Relaxed crystal structures

RbLi2Sb (Fm-3m), relaxed in r2SCAN+rVV10:
{"group": "Fm-3m", "cell": {"a": 7.369}, "sites": [["Sb", "4a", 0, 0, 0], ["Rb", "4b", 0.5, 0.5, 0.5], ["Li", "8c", 0.25, 0.25, 0.25]]}

RbBeSb (P63/mmc), relaxed in r2SCAN+rVV10:
{"group": "P6_3/mmc", "cell": {"a": 4.224, "c": 11.382}, "sites": [["Rb", "2a", 0, 0, 0], ["Be", "2d", "1/3", "2/3", 0.75], ["Sb", "2c", "1/3", "2/3", 0.25]]}

RbLi2YSb2 (P-3m1), relaxed in r2SCAN+rVV10:
{"group": "P-3m1", "cell": {"a": 4.666, "c": 9.01}, "sites": [["Y", "1a", 0, 0, 0], ["Rb", "1b", 0, 0, 0.5], ["Sb", "2d", "1/3", "2/3", 0.1944], ["Li", "2d", "2/3", "1/3", 0.2079]]}

RbThSbSe (R3m), relaxed in r2SCAN+rVV10:
{"group": "R3m", "cell": {"a": 4.504, "c": 24.569}, "sites": [["Rb", "3a", 0, 0, 0], ["Th", "3a", 0, 0, 0.4955], ["Sb", "3a", 0, 0, 0.2314], ["Se", "3a", 0, 0, 0.7642]]}

RbNaBe2Sb2 (P-3m1), relaxed in r2SCAN:
{"group": "P-3m1", "cell": {"a": 4.196, "c": 10.374}, "sites": [["Na", "1a", 0, 0, 0], ["Rb", "1b", 0, 0, 0.5], ["Sb", "2d", "1/3", "2/3", 0.2225], ["Be", "2d", "2/3", "1/3", 0.2169]]}

RbSbSe2 (R-3m), relaxed in r2SCAN:
{"group": "R-3m", "cell": {"a": 4.232, "c": 24.016}, "sites": [["Rb", "3a", 0, 0, 0], ["Sb", "3b", 0, 0, 0.5], ["Se", "6c", 0, 0, 0.233]]}

Rb2ScSbS4 (R-3m), relaxed in r2SCAN+rVV10:
{"group": "R-3m", "cell": {"a": 3.929, "c": 45.784}, "sites": [["Sb", "3a", 0, 0, 0], ["Sc", "3b", 0, 0, 0.5], ["Rb", "6c", 0, 0, 0.2479], ["S", "6c", 0, 0, 0.3676], ["S", "6c", 0, 0, 0.137]]}

Rb2LaSbS4 (Cm), relaxed in r2SCAN:
{"group": "Cm", "cell": {"a": 7.49, "b": 4.202, "c": 15.46, "beta": 100.11}, "sites": [["Sb", "2a", 0.025, 0, 0.9962], ["La", "2a", 0.4525, 0, 0.4963], ["Rb", "2a", 0.2066, 0, 0.7501], ["Rb", "2a", 0.6997, 0, 0.2423], ["S", "2a", 0.3226, 0, 0.0946], ["S", "2a", 0.5907, 0, 0.8988], ["S", "2a", 0.0847, 0, 0.3945], ["S", "2a", 0.8204, 0, 0.5983]]}

Rb2LaSbSe4 (Cm), relaxed in r2SCAN:
{"group": "Cm", "cell": {"a": 7.643, "b": 4.36, "c": 16.075, "beta": 99.42}, "sites": [["Sb", "2a", 0.052, 0, 0], ["La", "2a", 0.5039, 0, 0.4998], ["Rb", "2a", 0.2566, 0, 0.7537], ["Rb", "2a", 0.7534, 0, 0.2458], ["Se", "2a", 0.3753, 0, 0.098], ["Se", "2a", 0.6416, 0, 0.9019], ["Se", "2a", 0.1359, 0, 0.3957], ["Se", "2a", 0.8719, 0, 0.6039]]}

Rb2LaSbSe4 (Cm), relaxed in r2SCAN+rVV10:
{"group": "Cm", "cell": {"a": 7.54, "b": 4.332, "c": 15.977, "beta": 99.18}, "sites": [["Sb", "2a", 0.046, 0, 0], ["La", "2a", 0.5152, 0, 0.5], ["Rb", "2a", 0.2672, 0, 0.7543], ["Rb", "2a", 0.7641, 0, 0.2456], ["Se", "2a", 0.3852, 0, 0.0981], ["Se", "2a", 0.6525, 0, 0.9018], ["Se", "2a", 0.1468, 0, 0.3946], ["Se", "2a", 0.8837, 0, 0.6053]]}
